Relaxed structures from a DFT study of the Σ9 (111)/(-1-15)[1-10] asymmetric tilt grain boundary in diamond-cubic C

They can include metastable forms and reference structures, such as a clean host or a free molecule. Learned potentials proposed many of the starting structures, and made any amorphous part.

One form of the boundary (C124), relaxed in r2SCAN:
124
Lattice="5.0347 0 0.0001 -1.2587 6.5402 -0.001 -1.2587 -2.6139 21.8255" pbc="T T T"
C 1.26 5.092 0.245
C 3.775 5.091 0.245
C 1.259 0.724 0.27
C 3.776 0.726 0.267
C 0 2.904 0.256
C 2.517 2.904 0.257
C 1.259 0.725 1.823
C 3.776 0.726 1.818
C 0 2.906 1.794
C 2.517 2.905 1.796
C 1.26 5.089 1.782
C 3.774 5.088 1.781
C -0.004 -0.008 2.326
C 2.521 -0.006 2.328
C 1.258 2.191 2.33
C 3.776 2.192 2.328
C 0 4.359 2.277
C 2.517 4.357 2.286
C 0 4.364 3.782
C 2.517 4.357 3.801
C -0.004 -0.025 3.883
C 2.522 -0.019 3.889
C 1.257 2.2 3.891
C 3.778 2.202 3.89
C -0.002 1.456 4.375
C 2.52 1.465 4.384
C 1.25 3.689 4.381
C 3.784 3.691 4.38
C 0.001 5.786 4.357
C 2.517 5.763 4.39
C -0.002 1.41 5.823
C 2.52 1.455 5.839
C -0.001 5.306 5.815
C -1.224 4.326 5.898
C 1.223 4.327 5.9
C 2.517 5.221 5.894
C 1.256 1.267 6.543
C 3.78 1.239 6.555
C 1.258 -0.25 7.033
C 3.776 -0.29 7.065
C -0.847 3.644 7.251
C 0.846 3.651 7.254
C 1.223 2.226 7.745
C 3.814 2.215 7.747
C 0.008 -0.477 7.91
C 2.509 -0.47 7.908
C -1.213 4.615 8.422
C 1.211 4.622 8.427
C 0.001 1.932 8.629
C 2.518 2.005 8.575
C 0.003 0.493 9.118
C 2.515 0.518 9.095
C 2.52 4.363 9.241
C -0.004 4.401 9.333
C 0 2.929 9.818
C 2.518 2.935 9.792
C 1.26 0.266 9.968
C 3.775 0.262 9.96
C 1.257 -1.181 10.503
C 3.777 -1.194 10.465
C -1.259 2.69 10.66
C 1.259 2.688 10.659
C 1.259 1.235 11.166
C 3.776 1.233 11.165
C 1.261 5.104 11.322
C -1.259 5.117 11.36
C -1.257 3.661 11.865
C 1.258 3.657 11.857
C 0 0.988 12.033
C 2.518 0.994 12.007
C 2.522 -0.478 12.493
C -0.002 -0.44 12.585
C 0.003 3.405 12.73
C 2.515 3.43 12.707
C 2.517 1.991 13.196
C 0 1.918 13.25
C 1.307 -0.699 13.399
C 3.731 -0.692 13.403
C 0.009 4.393 13.917
C 2.51 4.4 13.915
C -1.296 1.708 14.078
C 1.295 1.697 14.08
C 1.672 0.272 14.571
C 3.365 0.279 14.574
C -1.259 4.213 14.76
C 1.26 4.173 14.792
C -1.262 2.684 15.271
C 1.262 2.656 15.282
C 0 -1.298 15.931
C 1.294 -0.404 15.925
C 3.742 -0.403 15.927
C 2.518 -1.383 16.01
C -0.003 2.468 15.986
C 2.52 2.513 16.002
C 0.001 -1.84 17.435
C -1.266 0.232 17.445
C 1.268 0.234 17.444
C -0.002 2.458 17.441
C 2.517 -1.863 17.468
C 2.519 2.467 17.45
C -1.26 1.721 17.935
C 1.261 1.723 17.934
C -0.004 3.942 17.936
C 2.522 3.948 17.942
C 0.001 -0.434 18.024
C 2.517 -0.441 18.043
C 0.001 -0.434 19.539
C 2.518 -0.436 19.548
C -1.259 1.731 19.497
C 1.259 1.732 19.496
C -0.003 3.929 19.497
C 2.522 3.931 19.499
C -1.256 -1.165 20.044
C 1.257 -1.166 20.044
C 0.001 1.018 20.029
C 2.517 1.017 20.032
C -1.258 3.197 20.007
C 1.259 3.198 20.002
C -1.257 -1.168 21.58
C 1.258 -1.169 21.58
C 0.001 1.019 21.568
C 2.517 1.019 21.569
C -1.258 3.197 21.559
C 1.259 3.199 21.555

One form of the boundary (C136), relaxed in r2SCAN:
136
Lattice="5.0347 0 -0.0002 1.2587 6.5402 -0.0005 -1.2596 -2.7395 23.9317" pbc="T T T"
C 1.888 1.089 0.77
C 4.405 1.089 0.77
C 0.629 3.271 0.769
C 3.147 3.271 0.769
C 1.888 5.451 0.773
C 4.405 5.45 0.774
C 0.629 0.359 1.286
C 3.147 0.358 1.286
C 1.888 2.546 1.276
C 4.405 2.546 1.277
C 3.146 4.726 1.291
C 5.665 4.725 1.291
C 0.63 0.361 2.829
C 3.146 0.36 2.829
C 1.888 2.544 2.804
C 4.405 2.544 2.805
C 3.146 4.725 2.844
C 5.665 4.724 2.843
C 0.631 1.816 3.31
C 3.145 1.815 3.31
C 4.404 3.992 3.348
C 1.887 -0.352 3.37
C 4.406 -0.355 3.367
C 1.889 3.987 3.351
C 0.63 1.815 4.831
C 3.146 1.813 4.832
C 1.89 3.972 4.929
C 4.403 3.981 4.919
C 1.887 -0.337 4.98
C 4.407 -0.343 4.971
C 1.889 2.48 5.416
C 4.404 2.506 5.391
C 3.144 4.71 5.44
C 5.666 4.702 5.433
C 0.621 0.41 5.472
C 3.156 0.407 5.472
C 1.888 1.904 6.942
C 4.405 1.995 6.866
C 3.143 4.638 6.893
C 5.665 4.602 6.877
C 0.595 1.011 6.955
C 3.181 1.011 6.955
C 1.883 4.43 7.614
C 4.408 4.469 7.598
C 1.887 2.92 8.125
C 4.405 2.963 8.092
C 0.219 0.317 8.302
C 3.558 0.323 8.302
C 1.85 5.423 8.798
C 4.44 5.436 8.793
C 0.62 2.73 8.97
C 3.154 2.736 8.964
C 0.581 1.284 9.481
C 3.194 1.287 9.476
C 3.146 5.213 9.625
C 5.661 5.14 9.68
C 3.148 3.727 10.147
C 0.625 3.702 10.175
C 1.892 1.031 10.293
C 4.399 1.066 10.388
C 1.889 -0.397 10.841
C 4.402 -0.405 10.872
C 1.894 3.472 11.013
C 4.397 3.475 11.025
C 1.895 2.018 11.516
C 4.396 2.024 11.559
C 0.634 -0.645 11.709
C 3.14 -0.642 11.714
C 1.893 4.441 12.217
C 4.399 4.444 12.222
C 0.637 1.775 12.373
C 3.138 1.781 12.415
C 0.636 0.324 12.907
C 3.139 0.327 12.919
C 0.631 4.204 13.059
C 3.144 4.196 13.09
C 0.634 2.732 13.544
C 3.141 2.768 13.639
C 1.884 0.072 13.785
C 4.408 0.097 13.756
C 1.887 -1.414 14.307
C -0.629 -1.341 14.251
C 1.839 2.512 14.455
C 4.452 2.515 14.45
C 1.879 1.062 14.967
C 4.413 1.069 14.962
C 0.593 -1.637 15.138
C 3.183 -1.624 15.134
C 1.474 3.476 15.63
C 4.814 3.482 15.629
C 0.628 0.836 15.839
C 3.146 0.879 15.806
C 0.625 -0.67 16.333
C 3.15 -0.631 16.318
C 1.89 -0.839 17.039
C 3.145 1.895 16.99
C 1.852 2.788 16.976
C 4.438 2.788 16.976
C -0.632 -0.803 17.054
C 0.627 1.804 17.066
C -0.633 -0.903 18.499
C 1.889 -0.911 18.492
C 0.629 1.293 18.541
C 3.144 1.319 18.515
C 1.877 3.392 18.459
C 4.412 3.389 18.46
C 0.63 -0.182 19.012
C 3.143 -0.173 19.002
C 0.626 4.142 18.96
C 3.146 4.136 18.952
C 1.887 1.986 19.1
C 4.403 1.984 19.1
C 0.628 -0.193 20.584
C 3.144 -0.188 20.58
C 1.888 1.984 20.621
C 4.402 1.983 20.621
C 0.627 4.154 20.564
C 3.145 4.151 20.562
C -0.632 -0.925 21.089
C 1.887 -0.926 21.088
C 0.628 1.254 21.126
C 3.145 1.255 21.128
C 1.886 3.439 21.102
C 4.403 3.438 21.103
C -0.632 -0.926 22.64
C 1.887 -0.927 22.64
C 1.886 3.44 22.645
C 4.403 3.44 22.646
C 0.628 1.253 22.654
C 3.145 1.253 22.655
C 0.628 -1.651 23.158
C 3.145 -1.652 23.158
C 1.886 0.528 23.163
C 4.403 0.528 23.163
C 0.628 2.71 23.161
C 3.145 2.71 23.162
